Relaxed crystal structures

KMnO4 (Pnma), no spin, relaxed in r2SCAN+U:
{"group": "Pnma", "cell": {"a": 9.042, "b": 5.644, "c": 7.361}, "sites": [["K", "4c", 0.1816, 0.25, 0.1569], ["Mn", "4c", 0.0627, 0.25, 0.6925], ["O", "4c", 0.1873, 0.25, 0.5396], ["O", "4c", 0.4028, 0.25, 0.8977], ["O", "8d", 0.0811, 0.0192, 0.8164]]}

MnTcO3 (R-3), relaxed in r2SCAN:
{"group": "R-3", "cell": {"a": 5.23, "c": 14.091}, "sites": [["Mn", "6c", 0, 0, 0.1382], ["Tc", "6c", 0, 0, 0.3436], ["O", "18f", 0.0133, 0.313, 0.2539]]}

Nd2MnMoO6 (P21/c), relaxed in r2SCAN+U:
{"group": "P2_1/n", "cell": {"a": 5.529, "b": 5.807, "c": 8.046, "beta": 89.78}, "sites": [["Nd", "4e", 0.986, 0.0634, 0.2486], ["Mn", "2c", 0, 0.5, 0], ["Mo", "2b", 0.5, 0, 0], ["O", "4e", 0.1094, 0.4586, 0.2523], ["O", "4e", 0.6817, 0.2923, 0.0584], ["O", "4e", 0.2019, 0.1863, 0.9476]]}
